Relaxed structures: KGaPo2

Films of KGaPo2 with (101) faces were cut to different thicknesses. Each has the bulk's composition, and bare surfaces. Indices refer to the conventional cell of the ordered crystal (I4/mcm). The in-plane lattice was held at the bulk's, and all atoms relaxed.

KGaPo2 (I4/mcm), relaxed in PBEsol:
{"group": "I4/mcm", "cell": {"a": 8.658, "c": 7.08}, "sites": [["Ga", "4b", 0, 0.5, 0.25], ["K", "4a", 0, 0, 0.25], ["Po", "8h", 0.1727, 0.3273, 0]]}

KGaPo2 (I4/mcm), relaxed in r2SCAN+D3(BJ)-ATM:
{"group": "I4/mcm", "cell": {"a": 8.733, "c": 7.139}, "sites": [["Ga", "4b", 0, 0.5, 0.25], ["K", "4a", 0, 0, 0.25], ["Po", "8h", 0.1697, 0.3303, 0]]}

The (101) surface of KGaPo2 (I4/mcm), 5.5 Å film, relaxed in HSE06:
8
Lattice="7.2224 0.0086 0 -1.795 6.9958 0 0 0 16.5951" pbc="T T F"
Po 2.821 5.459 6.433
K 4.663 2.165 6.572
Po 0.974 1.239 7.503
Ga 0.878 6.226 8.226
Ga 4.565 6.372 8.369
Po -0.958 4.353 9.092
K 2.575 3.436 10.023
Po 4.417 0.142 10.162

The (101) surface of KGaPo2 (I4/mcm), 5.5 Å film, relaxed in PBEsol:
8
Lattice="7.0712 -0.0028 0 -1.7682 6.8465 0 0 0 16.5951" pbc="T T F"
Po 2.76 5.272 6.439
K 4.531 2.051 6.566
Po 0.946 1.308 7.529
Ga 0.839 6.095 8.217
Ga 4.471 6.22 8.378
Po -0.939 4.164 9.066
K 2.547 3.418 10.029
Po 4.318 0.196 10.156

The (101) surface of KGaPo2 (I4/mcm), 5.5 Å film, relaxed in r2SCAN:
8
Lattice="7.2061 0.0034 0 -1.796 6.9787 0 0 0 16.5951" pbc="T T F"
Po 2.805 5.393 6.446
K 4.658 2.117 6.593
Po 0.975 1.238 7.474
Ga 0.87 6.21 8.232
Ga 4.552 6.35 8.364
Po -0.963 4.34 9.121
K 2.559 3.464 10.002
Po 4.413 0.189 10.149

The (101) surface of KGaPo2 (I4/mcm), 8.2 Å film, relaxed in HSE06:
12
Lattice="7.2224 0.0086 0 -1.795 6.9958 0 0 0 19.3375" pbc="T T F"
Po 2.611 5.247 6.196
K 4.592 1.84 6.545
Po 0.916 1.154 7.382
Ga 0.402 5.783 7.364
Po -0.882 4.392 9.271
K 2.764 3.557 9.669
Ga 5.402 6.962 9.669
Po 4.482 0.236 10.067
Po 0.898 1.168 11.955
Ga 5.509 1.826 11.974
K 0.645 4.899 12.793
Po 4.438 3.831 13.142

The (101) surface of KGaPo2 (I4/mcm), 8.2 Å film, relaxed in PBEsol:
12
Lattice="7.0712 -0.0028 0 -1.7682 6.8465 0 0 0 19.3375" pbc="T T F"
Po 2.727 5.197 6.402
K 4.462 1.884 6.6
Po 0.859 1.133 7.404
Ga 0.406 5.623 7.417
Po -0.886 4.173 9.289
K 2.664 3.428 9.669
Ga 5.221 6.729 9.669
Po 4.271 0.177 10.048
Po 0.892 1.108 11.934
Ga 5.353 1.791 11.92
K 0.719 4.784 12.738
Po 4.36 3.931 12.935

The (101) surface of KGaPo2 (I4/mcm), 8.2 Å film, relaxed in r2SCAN:
12
Lattice="7.2061 0.0034 0 -1.796 6.9787 0 0 0 19.3375" pbc="T T F"
Po 2.626 5.239 6.217
K 4.575 1.856 6.561
Po 0.912 1.15 7.379
Ga 0.396 5.759 7.353
Po -0.884 4.36 9.263
K 2.75 3.539 9.669
Ga 5.375 6.928 9.669
Po 4.452 0.226 10.075
Po 0.895 1.164 11.958
Ga 5.486 1.814 11.985
K 0.664 4.887 12.776
Po 4.426 3.844 13.121

The (101) surface of KGaPo2 (I4/mcm), 11.0 Å film, relaxed in HSE06:
16
Lattice="7.2224 0.0086 0 -1.795 6.9958 0 0 0 22.0799" pbc="T T F"
Po 2.546 5.231 6.122
K 4.613 1.805 6.506
Po 0.916 1.165 7.362
Ga 0.382 5.795 7.356
Po -0.92 4.392 9.241
K 2.738 3.564 9.496
Ga 5.4 6.996 9.67
Po 4.502 0.282 10.096
Po 0.928 1.115 11.984
Ga 5.457 1.406 12.41
K 0.897 4.83 12.583
Po 4.555 4.002 12.839
Po 4.514 0.232 14.718
Ga 3.252 2.599 14.723
K -0.978 6.588 15.574
Po 1.089 3.163 15.958

The (101) surface of KGaPo2 (I4/mcm), 11.0 Å film, relaxed in PBEsol:
16
Lattice="7.0712 -0.0028 0 -1.7682 6.8465 0 0 0 22.0799" pbc="T T F"
Po 2.715 5.206 6.357
K 4.523 1.898 6.584
Po 0.916 1.182 7.391
Ga 0.457 5.689 7.466
Po -0.888 4.202 9.267
K 2.685 3.459 9.582
Ga 5.287 6.813 9.688
Po 4.353 0.267 10.077
Po 0.961 1.092 12.003
Ga 5.33 1.389 12.392
K 0.86 4.746 12.498
Po 4.434 4.003 12.813
Ga 3.089 2.516 14.614
Po 4.398 0.177 14.689
K -0.977 6.307 15.495
Po 0.831 2.999 15.723

The (101) surface of KGaPo2 (I4/mcm), 11.0 Å film, relaxed in r2SCAN:
16
Lattice="7.2061 0.0034 0 -1.796 6.9787 0 0 0 22.0799" pbc="T T F"
Po 2.582 5.231 6.161
K 4.596 1.839 6.537
Po 0.918 1.158 7.348
Ga 0.389 5.773 7.352
Po -0.921 4.362 9.23
K 2.724 3.546 9.517
Ga 5.378 6.968 9.663
Po 4.479 0.278 10.103
Po 0.938 1.112 11.977
Ga 5.448 1.404 12.417
K 0.896 4.823 12.563
Po 4.542 4.006 12.85
Po 4.498 0.232 14.732
Ga 3.231 2.595 14.728
K -0.976 6.53 15.543
Po 1.038 3.138 15.919

The (101) surface of KGaPo2 (I4/mcm), 11.0 Å film, relaxed in r2SCAN+D3(BJ)-ATM:
16
Lattice="7.1351 -0.0036 0 -1.785 6.9082 0 0 0 22.0799" pbc="T T F"
Po 2.608 5.183 6.203
K 4.552 1.856 6.563
Po 0.913 1.153 7.355
Ga 0.4 5.705 7.372
Po -0.911 4.288 9.243
K 2.697 3.501 9.544
Ga 5.319 6.884 9.665
Po 4.415 0.267 10.106
Po 0.947 1.103 11.974
Ga 5.392 1.391 12.415
K 0.88 4.778 12.536
Po 4.488 3.991 12.837
Po 4.449 0.217 14.725
Ga 3.177 2.574 14.708
K -0.975 6.423 15.517
Po 0.969 3.096 15.877
